Relaxed structures from a DFT study of Ti on Si's site at the Si core of the basal 30° Shockley partial in SiC (P63mc)

They can include metastable forms and reference structures, such as a clean host or a free molecule. Learned potentials proposed many of the starting structures, and made any amorphous part.

The defect in the dipole's cell (C448Si447Ti, charge +2), relaxed in r2SCAN:
896
Lattice="19.1785 -20.1684 -0.681 18.2296 20.1684 0.7312 0 0 12.3107" pbc="T T T"
C 20.703 -0.313 0.024
Si 11.869 0.266 0.047
Si 17.146 0.312 0.037
Si 20.805 -2.203 0.137
C 15.398 -0.329 0.09
C 17.271 -17.956 0.182
Si 20.838 -17.332 0.19
C 20.888 -15.442 0.244
C 20.892 -5.355 0.241
Si 19.099 -4.73 0.229
C 19.046 -2.835 0.161
C 24.387 -2.808 0.169
Si 15.49 -2.218 0.195
Si 26.149 -2.166 0.186
C 15.553 -15.432 0.279
Si 19.117 -14.807 0.255
C 19.14 -12.913 0.287
C 24.502 -12.927 0.31
Si 15.588 -12.283 0.322
Si 20.926 -12.29 0.288
C 15.592 -10.402 0.323
C 20.93 -10.398 0.299
Si 17.369 -9.77 0.3
Si 22.712 -9.767 0.32
C 17.361 -7.878 0.283
C 22.703 -7.864 0.314
Si 15.581 -7.259 0.298
Si 20.914 -7.247 0.281
C 15.562 -5.375 0.272
C 26.263 -5.319 0.34
Si 13.781 -4.754 0.311
Si 24.454 -4.708 0.269
C 13.742 -2.862 0.276
Si 10.25 -2.317 0.337
C 13.806 -12.901 0.362
C 10.257 -10.39 0.427
C 26.287 -10.404 0.38
Si 12.037 -9.77 0.375
Si 28.07 -9.771 0.447
C 12.033 -7.892 0.356
Si 10.253 -7.283 0.417
Si 26.276 -7.228 0.382
C 10.25 -5.413 0.421
C 28.064 -7.851 0.471
Si 8.479 -4.783 0.495
Si 29.905 -4.718 0.51
C 8.487 -2.906 0.534
C 29.984 -2.837 0.499
C 31.679 -5.355 0.588
Si 5 -2.221 0.647
Si 8.668 0.248 0.59
C 3.221 -2.844 0.662
Si 31.772 -2.193 0.674
C 5.074 -0.327 0.745
C 31.882 -0.295 0.817
Si 3.327 0.313 0.772
Si 35.426 0.324 0.824
Si 30.155 0.349 0.895
C 3.426 2.203 0.869
Si 7.052 2.787 0.935
C 8.849 2.115 0.988
C 30.205 2.248 1.014
Si 33.749 2.851 0.951
C 7.091 4.685 0.993
Si 5.305 5.337 0.961
Si 7.112 7.857 1.037
Si 28.487 2.98 1.144
Si 10.698 5.296 1.12
Si 32.024 5.384 1.064
C 10.691 7.213 1.121
C 28.49 4.828 1.164
Si 26.709 5.429 1.246
C 26.708 7.299 1.235
Si 12.473 7.852 1.204
Si 28.487 7.911 1.173
C 12.464 9.756 1.213
Si 24.926 10.403 1.229
C 24.929 12.281 1.223
Si 12.476 12.917 1.241
C 24.999 2.254 1.333
C 12.499 4.685 1.258
C 23.182 4.754 1.33
Si 16.076 5.351 1.329
Si 21.4 5.377 1.349
C 16.053 7.247 1.283
C 21.384 7.266 1.313
Si 17.827 7.878 1.305
Si 23.151 7.902 1.288
C 17.819 9.766 1.291
C 23.15 9.778 1.267
Si 14.25 10.388 1.259
Si 19.597 10.401 1.292
C 14.255 12.29 1.278
C 19.605 12.293 1.298
Si 17.83 12.915 1.305
Si 23.159 12.911 1.269
C 17.855 14.806 1.334
C 23.175 14.792 1.299
Si 16.086 15.438 1.331
Si 21.412 15.432 1.334
C 14.343 2.19 1.425
C 19.708 2.216 1.438
Si 12.524 2.786 1.354
Si 17.915 2.839 1.433
Si 23.217 2.871 1.385
C 17.867 4.727 1.362
C 16.136 17.336 1.388
Si 17.929 17.964 1.409
C 23.344 -0.299 1.549
Si 19.806 0.322 1.548
Si 25.064 0.361 1.467
C 18.002 19.86 1.485
C 18.063 -0.321 1.584
Si 14.453 0.299 1.603
C 19.932 -17.959 1.714
Si 18.172 -17.327 1.731
C 16.393 -2.845 1.734
C 21.719 -2.824 1.699
Si 18.146 -2.21 1.69
Si 23.482 -2.19 1.691
C 12.665 -0.351 1.695
C 18.216 -15.439 1.788
Si 16.451 -14.801 1.818
Si 21.794 -14.815 1.793
C 21.818 -12.916 1.824
Si 18.254 -12.288 1.831
Si 23.606 -12.296 1.847
C 18.259 -10.401 1.837
Si 20.038 -9.768 1.836
C 14.694 -7.88 1.846
C 20.029 -7.872 1.823
Si 18.245 -7.253 1.815
C 18.223 -5.364 1.781
C 23.575 -5.337 1.816
Si 16.438 -4.738 1.793
Si 21.773 -4.722 1.775
C 27.044 -2.768 1.758
Si 12.828 -2.233 1.808
C 16.471 -12.912 1.851
Si 12.926 -12.269 1.912
C 12.927 -10.396 1.905
C 23.608 -10.398 1.865
Si 14.703 -9.768 1.865
Si 25.391 -9.766 1.909
C 25.383 -7.852 1.914
Si 12.913 -7.264 1.883
Si 23.592 -7.237 1.857
C 12.894 -5.379 1.867
Si 11.113 -4.756 1.943
Si 27.146 -4.672 1.884
Si 9.364 -9.771 1.976
C 9.363 -7.899 1.962
Si 7.59 -7.274 2.022
Si 28.962 -7.219 2.028
C 7.598 -5.4 2.044
C 28.968 -5.28 2.04
C 11.068 -2.831 1.95
Si 5.839 -4.748 2.103
Si 7.666 -2.258 2.115
Ti 29.011 -2.241 2.141
Si 32.59 -4.727 2.15
C 5.877 -2.856 2.161
C 32.643 -2.824 2.217
Si 2.351 -2.208 2.211
C 7.827 -0.367 2.193
Si 34.446 -2.202 2.256
C 2.419 -0.313 2.288
Si 0.669 0.32 2.309
Si 6.027 0.288 2.274
C 34.529 -0.305 2.352
Si 32.784 0.334 2.383
Si 27.65 0.552 2.372
C 6.126 2.175 2.441
Si 4.346 2.82 2.425
C 29.301 -0.242 2.463
C 32.852 2.222 2.484
C 4.395 4.713 2.483
Si 9.781 2.727 2.618
Si 31.111 2.875 2.552
C 9.792 4.646 2.623
C 31.128 4.755 2.609
Si 8.002 5.308 2.556
C 8.008 7.222 2.581
Si 9.793 7.848 2.649
C 27.623 2.375 2.712
Si 29.377 5.428 2.691
C 29.377 7.297 2.705
C 9.787 9.757 2.675
Si 11.568 10.392 2.741
Si 25.852 2.932 2.832
C 25.829 4.795 2.805
Si 13.395 5.329 2.799
C 13.376 7.232 2.758
C 24.044 7.283 2.825
Si 15.155 7.866 2.81
Si 20.492 7.888 2.848
Si 25.816 7.909 2.78
C 15.145 9.759 2.804
C 20.487 9.771 2.83
C 25.816 9.778 2.76
Si 16.927 10.394 2.828
Si 22.262 10.405 2.811
C 11.566 12.307 2.766
C 16.934 12.292 2.84
C 22.269 12.291 2.811
Si 15.157 12.913 2.826
Si 20.497 12.916 2.838
C 11.608 2.136 2.896
C 22.362 2.23 2.945
C 15.192 4.714 2.869
C 20.529 4.736 2.9
Si 18.743 5.363 2.894
Si 24.051 5.404 2.851
C 18.722 7.256 2.852
C 15.183 14.808 2.855
C 20.518 14.802 2.867
Si 18.752 15.436 2.883
C 18.797 17.331 2.939
C 26.066 -0.244 3.036
C 17.04 2.207 2.981
Si 15.238 2.825 2.953
Si 20.573 2.851 2.962
C 15.406 -0.333 3.135
C 20.711 -0.311 3.112
Si 17.15 0.312 3.096
Si 22.451 0.339 3.067
C 19.049 -2.833 3.244
Si 20.809 -2.202 3.22
C 17.273 -17.956 3.262
Si 20.839 -17.332 3.265
C 20.888 -15.442 3.321
Si 19.117 -14.808 3.332
C 15.562 -5.375 3.346
C 20.893 -5.353 3.322
Si 19.1 -4.729 3.309
C 13.743 -2.866 3.333
C 24.424 -2.789 3.271
Si 15.49 -2.221 3.26
Si 26.202 -2.137 3.267
Si 11.792 0.256 3.296
C 15.554 -15.433 3.358
C 13.806 -12.901 3.44
C 19.141 -12.913 3.364
C 24.5 -12.924 3.388
Si 15.588 -12.284 3.398
Si 20.926 -12.29 3.365
C 15.592 -10.403 3.398
C 20.931 -10.398 3.377
Si 17.369 -9.77 3.377
Si 22.712 -9.767 3.398
C 12.033 -7.892 3.433
C 17.361 -7.879 3.359
C 22.703 -7.863 3.393
Si 15.581 -7.26 3.375
Si 20.914 -7.247 3.361
C 26.272 -5.307 3.429
Si 13.781 -4.756 3.384
Si 24.467 -4.698 3.353
C 10.257 -10.391 3.507
C 26.288 -10.403 3.457
Si 12.037 -9.771 3.451
Si 28.07 -9.771 3.522
C 28.065 -7.851 3.546
Si 10.253 -7.284 3.485
Si 26.279 -7.223 3.463
C 10.248 -5.416 3.491
Si 8.477 -4.789 3.584
Si 29.917 -4.71 3.631
C 8.475 -2.917 3.645
Si 10.229 -2.315 3.597
C 31.684 -5.355 3.667
C 3.221 -2.844 3.733
Si 5.002 -2.22 3.717
C 30.035 -2.832 3.776
Si 31.796 -2.191 3.782
C 5.083 -0.326 3.789
Si 3.331 0.312 3.83
Si 8.595 0.263 3.839
C 31.892 -0.291 3.918
Si 35.43 0.323 3.908
C 3.428 2.202 3.943
Si 30.171 0.381 3.964
Si 7.037 2.802 4.02
Si 33.751 2.851 4.03
Si 5.301 5.342 4.039
C 8.813 2.139 4.084
C 30.229 2.256 4.108
C 7.083 4.696 4.072
Si 32.026 5.383 4.142
Si 7.112 7.857 4.114
C 10.219 -0.506 4.16
Si 28.511 2.952 4.209
C 28.489 4.806 4.249
Si 10.7 5.296 4.194
C 10.691 7.213 4.197
C 12.504 4.689 4.329
Si 26.712 5.423 4.322
C 26.71 7.294 4.314
Si 12.473 7.852 4.28
Si 28.487 7.91 4.253
C 12.465 9.756 4.289
C 23.151 9.777 4.345
Si 14.25 10.388 4.336
Si 24.926 10.403 4.306
C 24.93 12.282 4.3
Si 12.478 12.917 4.32
Si 23.159 12.911 4.345
C 25.005 2.27 4.406
Si 12.537 2.797 4.426
C 17.866 4.726 4.44
C 23.184 4.756 4.407
Si 16.075 5.349 4.407
Si 21.401 5.378 4.425
C 16.053 7.246 4.361
C 21.385 7.266 4.39
Si 17.827 7.877 4.383
Si 23.152 7.901 4.365
C 17.819 9.766 4.369
Si 19.597 10.401 4.37
C 14.256 12.29 4.355
C 19.605 12.293 4.376
Si 17.83 12.915 4.384
C 17.856 14.805 4.413
C 23.175 14.793 4.372
Si 16.088 15.437 4.411
Si 21.412 15.432 4.409
Si 25.112 0.396 4.521
C 14.359 2.192 4.497
C 19.707 2.216 4.516
Si 17.913 2.837 4.511
Si 23.216 2.876 4.46
C 16.138 17.335 4.471
Si 17.93 17.964 4.489
C 23.391 -0.29 4.629
Si 19.799 0.322 4.628
C 18.004 19.859 4.569
C 18.047 -0.319 4.663
Si 14.537 0.299 4.665
C 19.935 -17.96 4.792
Si 18.174 -17.327 4.81
C 16.383 -2.841 4.813
C 21.733 -2.818 4.778
Si 18.14 -2.208 4.768
Si 23.5 -2.184 4.775
C 12.848 -0.366 4.752
C 18.217 -15.439 4.866
Si 16.452 -14.801 4.897
Si 21.791 -14.811 4.871
C 16.471 -12.911 4.929
C 21.817 -12.914 4.902
Si 18.254 -12.288 4.909
Si 23.606 -12.296 4.925
C 18.258 -10.401 4.915
C 23.609 -10.398 4.943
Si 14.707 -9.775 4.943
Si 20.037 -9.769 4.913
C 14.704 -7.893 4.923
C 20.027 -7.871 4.9
Si 18.243 -7.252 4.893
Si 23.594 -7.236 4.934
C 12.927 -5.418 4.944
C 18.22 -5.363 4.859
C 23.579 -5.334 4.894
Si 16.433 -4.737 4.871
Si 21.778 -4.719 4.853
C 27.211 -2.731 4.879
Si 12.873 -2.26 4.881
Si 12.926 -12.271 4.991
C 12.927 -10.397 4.983
Si 25.392 -9.766 4.987
C 9.365 -7.891 5.04
C 25.385 -7.851 4.992
Si 12.929 -7.284 4.96
Si 11.153 -4.836 5.017
Si 27.189 -4.677 4.969
C 11.168 -3.008 5.02
Si 9.366 -9.767 5.054
Si 7.588 -7.275 5.101
Si 28.966 -7.235 5.105
C 7.591 -5.405 5.124
C 28.973 -5.325 5.12
Si 5.83 -4.755 5.182
Si 32.594 -4.725 5.232
C 5.844 -2.869 5.24
Si 7.603 -2.25 5.197
Si 29.051 -2.179 5.206
C 32.666 -2.825 5.312
Si 2.359 -2.208 5.289
Si 34.455 -2.202 5.344
C 7.616 -0.357 5.294
C 2.439 -0.313 5.366
C 29.191 -0.271 5.444
C 34.531 -0.305 5.438
Si 0.68 0.318 5.388
Si 5.93 0.304 5.365
Si 32.788 0.337 5.462
C 6.102 2.189 5.522
Si 4.335 2.832 5.505
C 32.857 2.224 5.569
Si 31.121 2.883 5.634
C 4.389 4.721 5.561
Si 8.004 5.309 5.633
Si 27.625 0.542 5.747
Si 9.8 2.74 5.685
C 9.798 4.653 5.7
C 31.131 4.758 5.692
C 8.009 7.222 5.659
Si 9.793 7.847 5.726
C 27.604 2.337 5.778
Si 29.376 5.421 5.768
C 13.375 7.23 5.837
C 29.376 7.291 5.783
C 9.787 9.756 5.752
C 25.817 9.779 5.838
Si 11.57 10.39 5.819
C 11.57 12.301 5.844
C 10.245 -0.515 5.898
Si 25.829 2.937 5.917
C 15.19 4.714 5.949
C 25.829 4.792 5.885
Si 13.393 5.326 5.88
Si 24.048 5.405 5.929
C 18.722 7.256 5.929
C 24.045 7.283 5.903
Si 15.154 7.865 5.888
Si 20.492 7.888 5.926
Si 25.817 7.909 5.858
C 15.144 9.759 5.882
C 20.487 9.772 5.908
Si 16.926 10.394 5.905
Si 22.262 10.406 5.888
C 16.933 12.291 5.917
C 22.27 12.292 5.888
Si 15.156 12.913 5.904
Si 20.497 12.917 5.915
C 15.184 14.807 5.935
C 20.52 14.803 5.945
C 11.639 2.155 5.956
C 22.364 2.232 6.02
Si 15.234 2.824 6.033
Si 20.573 2.851 6.038
C 20.53 4.737 5.976
Si 18.743 5.363 5.971
Si 18.754 15.437 5.962
C 18.801 17.332 6.019
Si 22.463 0.343 6.14
C 17.036 2.207 6.062
C 15.396 -0.329 6.245
C 20.72 -0.31 6.181
C 26.068 -0.263 6.158
Si 11.869 0.266 6.202
Si 17.144 0.313 6.192
C 17.274 -17.955 6.342
Si 20.839 -17.331 6.345
C 19.052 -2.832 6.317
C 24.45 -2.792 6.343
Si 15.489 -2.218 6.35
Si 20.813 -2.2 6.295
C 15.555 -15.432 6.437
C 20.888 -15.442 6.4
Si 19.117 -14.807 6.41
C 19.141 -12.913 6.442
Si 20.927 -12.29 6.443
C 17.36 -7.879 6.438
Si 20.915 -7.246 6.437
C 15.561 -5.375 6.427
C 20.894 -5.353 6.397
Si 19.101 -4.729 6.385
Si 24.473 -4.703 6.429
C 13.741 -2.862 6.431
Si 26.236 -2.169 6.369
C 13.807 -12.901 6.519
C 24.502 -12.927 6.465
Si 15.589 -12.283 6.478
C 15.592 -10.402 6.478
C 20.931 -10.398 6.455
C 26.287 -10.405 6.535
Si 12.037 -9.771 6.53
Si 17.369 -9.77 6.455
Si 22.712 -9.766 6.475
C 12.033 -7.892 6.511
C 22.703 -7.862 6.469
Si 15.581 -7.26 6.453
Si 26.282 -7.224 6.54
C 26.28 -5.304 6.504
Si 13.78 -4.754 6.467
Si 10.25 -2.317 6.492
C 10.257 -10.392 6.583
Si 28.07 -9.775 6.601
C 28.065 -7.858 6.625
Si 10.253 -7.283 6.572
C 10.249 -5.413 6.576
C 31.671 -5.345 6.743
Si 8.479 -4.783 6.65
Si 29.894 -4.707 6.689
C 8.487 -2.906 6.689
Si 8.668 0.248 6.745
C 3.222 -2.844 6.817
C 29.932 -2.794 6.759
Si 5.001 -2.221 6.803
Si 31.758 -2.197 6.837
C 5.075 -0.327 6.901
Si 3.328 0.313 6.928
C 31.851 -0.294 6.976
Si 35.429 0.324 6.987
Si 30.135 0.38 7.033
C 3.426 2.203 7.024
C 8.848 2.115 7.143
Si 7.052 2.787 7.09
Si 33.752 2.852 7.111
C 7.091 4.685 7.148
Si 5.304 5.337 7.116
C 30.212 2.249 7.174
Si 32.027 5.384 7.223
Si 7.112 7.856 7.192
Si 28.502 2.947 7.305
C 28.479 4.795 7.323
Si 10.698 5.296 7.275
C 10.691 7.212 7.276
Si 28.486 7.91 7.33
C 12.498 4.685 7.413
Si 26.705 5.423 7.405
C 16.053 7.247 7.439
C 26.709 7.293 7.392
Si 12.473 7.852 7.359
Si 23.152 7.901 7.443
C 12.465 9.755 7.367
C 17.819 9.766 7.447
C 23.15 9.777 7.422
Si 14.249 10.389 7.414
Si 19.597 10.401 7.448
Si 24.926 10.402 7.384
C 14.253 12.293 7.433
C 24.929 12.281 7.378
Si 12.473 12.92 7.397
Si 23.159 12.911 7.425
C 24.998 2.267 7.489
Si 12.524 2.786 7.51
Si 23.208 2.877 7.54
C 17.866 4.727 7.517
C 23.182 4.756 7.485
Si 16.076 5.351 7.484
Si 21.398 5.379 7.504
C 21.385 7.266 7.468
Si 17.827 7.878 7.46
C 19.605 12.293 7.454
Si 17.83 12.915 7.461
C 17.856 14.805 7.491
C 23.175 14.792 7.454
Si 16.088 15.437 7.49
Si 21.413 15.432 7.49
Si 25.091 0.393 7.638
C 14.342 2.191 7.58
C 19.707 2.217 7.591
Si 17.914 2.839 7.587
C 16.143 17.334 7.554
Si 17.933 17.964 7.57
C 18.005 19.86 7.646
C 18.061 -0.32 7.735
C 23.379 -0.295 7.705
Si 19.804 0.323 7.699
Si 18.145 -2.21 7.843
Si 23.504 -2.189 7.85
Si 14.451 0.3 7.758
C 19.933 -17.958 7.87
Si 18.174 -17.325 7.888
C 18.217 -15.438 7.944
Si 21.795 -14.815 7.948
C 18.223 -5.364 7.934
Si 16.438 -4.738 7.947
Si 21.778 -4.721 7.929
C 16.392 -2.845 7.888
C 21.735 -2.819 7.852
C 12.664 -0.351 7.85
Si 16.453 -14.8 7.975
C 16.472 -12.911 8.007
C 21.819 -12.916 7.98
Si 18.254 -12.288 7.986
Si 23.607 -12.297 8.002
C 18.259 -10.401 7.992
C 23.608 -10.398 8.02
Si 14.702 -9.769 8.02
Si 20.038 -9.769 7.99
C 14.693 -7.881 8.001
C 20.028 -7.872 7.977
Si 12.912 -7.264 8.038
Si 18.245 -7.253 7.97
Si 23.594 -7.237 8.01
C 12.894 -5.379 8.022
C 23.58 -5.336 7.968
C 27.19 -2.741 7.977
Si 12.827 -2.233 7.963
Si 12.925 -12.271 8.067
C 12.926 -10.398 8.061
Si 9.364 -9.771 8.13
Si 25.392 -9.767 8.064
C 9.362 -7.899 8.117
C 25.385 -7.852 8.068
Si 11.113 -4.756 8.098
Si 27.183 -4.681 8.055
C 11.067 -2.831 8.105
Si 7.59 -7.274 8.177
Si 28.965 -7.234 8.181
C 7.599 -5.4 8.2
C 28.971 -5.32 8.195
Si 5.84 -4.748 8.259
Si 32.584 -4.724 8.307
C 5.877 -2.856 8.316
Si 7.667 -2.258 8.271
Si 29.016 -2.184 8.273
C 7.828 -0.367 8.349
C 32.631 -2.822 8.374
Si 2.354 -2.208 8.368
Si 34.438 -2.202 8.414
C 2.421 -0.313 8.445
Si 6.027 0.288 8.43
C 29.151 -0.271 8.512
C 34.512 -0.304 8.508
Si 0.672 0.32 8.466
Si 32.762 0.336 8.538
C 6.126 2.175 8.597
C 32.846 2.221 8.643
Si 4.346 2.82 8.581
C 4.395 4.713 8.639
Si 31.109 2.876 8.717
Si 8.002 5.307 8.711
C 8.008 7.221 8.736
Si 9.782 2.727 8.773
C 9.792 4.646 8.778
C 31.126 4.753 8.766
Si 29.372 5.418 8.849
Si 9.793 7.846 8.804
C 9.787 9.755 8.83
Si 27.602 0.542 8.913
C 27.592 2.336 8.868
C 13.376 7.232 8.914
C 29.374 7.289 8.857
Si 25.815 7.909 8.936
C 25.816 9.777 8.915
Si 11.57 10.389 8.897
C 11.569 12.302 8.921
Si 25.818 2.936 9.008
C 15.192 4.714 9.024
C 25.824 4.792 8.965
Si 13.395 5.329 8.954
Si 18.742 5.364 9.049
Si 24.045 5.406 9.01
C 18.722 7.256 9.007
C 24.043 7.283 8.981
Si 15.154 7.867 8.965
Si 20.491 7.888 9.004
C 15.144 9.761 8.96
C 20.486 9.772 8.986
Si 16.926 10.395 8.983
Si 22.261 10.405 8.966
C 16.932 12.293 8.995
C 22.269 12.291 8.966
Si 15.154 12.915 8.982
Si 20.497 12.916 8.993
C 15.178 14.81 9.011
C 20.519 14.802 9.023
Si 18.754 15.436 9.039
C 11.608 2.136 9.052
C 17.039 2.207 9.135
C 22.356 2.231 9.097
Si 15.238 2.825 9.108
Si 20.569 2.852 9.116
C 20.528 4.737 9.054
C 18.801 17.33 9.097
C 26.035 -0.268 9.233
Si 17.148 0.312 9.248
Si 22.442 0.339 9.218
C 15.405 -0.333 9.289
C 20.704 -0.312 9.254
C 17.271 -17.955 9.416
Si 20.841 -17.332 9.421
C 19.046 -2.834 9.393
C 24.435 -2.796 9.422
Si 15.489 -2.221 9.414
Si 20.805 -2.202 9.368
C 15.554 -15.432 9.512
C 20.889 -15.442 9.477
Si 19.118 -14.807 9.488
C 19.141 -12.913 9.52
C 24.499 -12.924 9.543
Si 20.927 -12.291 9.52
C 20.93 -10.399 9.532
Si 17.369 -9.771 9.532
C 17.361 -7.879 9.514
C 22.702 -7.865 9.545
Si 15.581 -7.26 9.53
Si 20.914 -7.248 9.513
C 15.562 -5.375 9.501
C 20.892 -5.355 9.472
Si 13.781 -4.756 9.539
Si 19.099 -4.73 9.462
Si 24.467 -4.706 9.508
C 13.742 -2.866 9.488
Si 26.217 -2.169 9.457
Si 11.793 0.256 9.451
C 13.806 -12.901 9.595
Si 15.588 -12.283 9.553
C 15.592 -10.402 9.553
C 26.287 -10.406 9.612
Si 12.037 -9.771 9.606
Si 22.712 -9.768 9.552
C 12.033 -7.892 9.588
Si 10.253 -7.284 9.641
Si 26.28 -7.226 9.618
C 10.248 -5.415 9.647
C 26.274 -5.31 9.583
C 10.257 -10.39 9.66
Si 28.07 -9.775 9.678
C 28.064 -7.859 9.701
Si 8.477 -4.789 9.739
C 31.667 -5.344 9.821
Si 29.888 -4.704 9.764
C 8.475 -2.916 9.8
C 29.917 -2.787 9.813
Si 10.23 -2.315 9.753
C 3.223 -2.844 9.889
Si 5.003 -2.22 9.872
Si 31.743 -2.194 9.913
C 5.084 -0.326 9.944
Si 3.332 0.313 9.985
Si 8.595 0.263 9.995
C 31.83 -0.292 10.055
Si 35.425 0.325 10.059
C 3.429 2.203 10.099
Si 30.102 0.378 10.152
C 8.813 2.139 10.239
Si 7.038 2.802 10.175
Si 33.749 2.852 10.186
C 7.083 4.695 10.227
Si 5.301 5.342 10.194
C 10.22 -0.506 10.315
C 30.197 2.251 10.254
Si 10.7 5.296 10.35
Si 32.025 5.383 10.299
Si 7.111 7.856 10.269
Si 28.479 2.949 10.407
C 28.48 4.803 10.399
C 10.691 7.212 10.352
Si 12.473 7.851 10.436
Si 28.486 7.911 10.406
C 12.465 9.754 10.445
C 12.504 4.689 10.484
Si 26.705 5.426 10.485
C 16.052 7.246 10.516
C 21.384 7.267 10.545
C 26.708 7.296 10.469
Si 17.827 7.878 10.538
Si 23.151 7.902 10.521
C 17.818 9.766 10.525
C 23.15 9.778 10.5
Si 14.249 10.39 10.492
Si 19.596 10.401 10.526
Si 24.926 10.404 10.461
C 14.252 12.294 10.511
C 19.604 12.293 10.531
C 24.93 12.282 10.455
Si 12.471 12.921 10.475
Si 17.829 12.915 10.539
Si 23.159 12.911 10.5
C 23.176 14.793 10.527
C 24.986 2.259 10.567
Si 12.537 2.797 10.581
Si 23.207 2.874 10.618
C 17.865 4.726 10.595
C 23.179 4.756 10.564
Si 16.074 5.349 10.562
Si 21.398 5.379 10.582
C 17.854 14.806 10.568
Si 16.086 15.437 10.565
Si 21.413 15.432 10.565
C 16.137 17.335 10.623
Si 17.93 17.964 10.643
Si 25.063 0.373 10.719
C 14.359 2.192 10.652
C 19.705 2.216 10.671
Si 17.912 2.837 10.666
C 18.001 19.86 10.721
C 18.044 -0.32 10.815
C 23.342 -0.295 10.765
Si 14.538 0.298 10.82
Si 19.794 0.321 10.778
C 19.935 -17.959 10.946
C 21.715 -2.825 10.923
Si 18.139 -2.21 10.921
Si 23.473 -2.187 10.918
C 12.849 -0.366 10.907
Si 18.174 -17.327 10.964
C 18.217 -15.439 11.021
Si 21.792 -14.811 11.027
Si 18.243 -7.253 11.048
C 18.22 -5.364 11.013
C 23.572 -5.343 11.042
Si 16.433 -4.737 11.026
Si 21.771 -4.723 11.004
C 16.382 -2.842 10.967
Si 12.873 -2.26 11.037
Si 16.452 -14.801 11.052
C 16.47 -12.91 11.084
C 21.817 -12.914 11.058
Si 12.926 -12.268 11.144
Si 18.254 -12.288 11.064
Si 23.606 -12.297 11.08
C 12.928 -10.395 11.138
C 18.258 -10.401 11.07
C 23.607 -10.399 11.098
Si 14.708 -9.774 11.098
Si 20.037 -9.769 11.068
Si 25.391 -9.769 11.141
C 14.705 -7.893 11.079
C 20.028 -7.872 11.055
C 25.382 -7.856 11.144
Si 12.93 -7.284 11.115
Si 23.591 -7.241 11.087
C 12.928 -5.418 11.099
Si 27.178 -4.68 11.131
C 27.176 -2.744 11.051
Si 9.366 -9.767 11.209
C 9.365 -7.891 11.195
Si 11.154 -4.836 11.173
C 11.168 -3.008 11.175
Si 7.588 -7.275 11.256
Si 28.963 -7.235 11.256
C 7.591 -5.405 11.28
C 28.966 -5.326 11.267
Si 5.83 -4.754 11.337
Si 29.004 -2.165 11.348
Si 32.587 -4.725 11.382
C 5.845 -2.869 11.396
C 32.644 -2.823 11.439
Si 7.604 -2.25 11.353
Si 2.359 -2.208 11.444
C 7.616 -0.357 11.449
Si 34.443 -2.201 11.484
C 2.438 -0.313 11.52
Si 0.679 0.319 11.541
Si 5.931 0.304 11.521
C 29.141 -0.264 11.639
C 34.519 -0.304 11.578
Si 32.772 0.337 11.609
C 6.102 2.189 11.677
C 32.847 2.223 11.716
Si 4.336 2.832 11.661
C 4.389 4.721 11.717
Si 9.8 2.74 11.841
Si 31.106 2.876 11.792
C 31.127 4.756 11.841
Si 8.004 5.309 11.788
C 8.008 7.222 11.814
C 27.584 2.37 11.941
C 9.798 4.653 11.855
Si 29.375 5.428 11.921
C 29.376 7.297 11.932
Si 9.793 7.846 11.883
C 9.787 9.756 11.908
C 25.82 4.799 12.041
Si 13.393 5.326 12.035
C 13.375 7.23 11.993
Si 15.154 7.865 12.043
Si 25.815 7.911 12.014
C 15.144 9.76 12.037
C 25.816 9.781 11.993
Si 11.57 10.39 11.974
Si 22.262 10.406 12.044
C 11.568 12.301 11.999
C 22.27 12.293 12.043
C 10.246 -0.515 12.054
C 11.639 2.155 12.111
Si 25.828 2.938 12.072
C 15.191 4.714 12.105
C 20.528 4.737 12.132
Si 18.743 5.363 12.126
Si 24.045 5.408 12.086
C 18.722 7.256 12.084
C 24.042 7.286 12.058
Si 20.492 7.888 12.082
C 20.487 9.772 12.063
Si 16.926 10.394 12.061
C 16.932 12.292 12.072
Si 15.155 12.914 12.059
Si 20.497 12.917 12.071
C 15.18 14.809 12.088
C 20.52 14.803 12.1
Si 18.754 15.437 12.116
C 25.938 -0.29 12.24
C 17.038 2.207 12.218
C 22.358 2.23 12.178
Si 15.235 2.824 12.189
Si 20.572 2.851 12.195
C 18.801 17.332 12.172
Si 22.442 0.337 12.292
Si 27.577 0.551 12.3
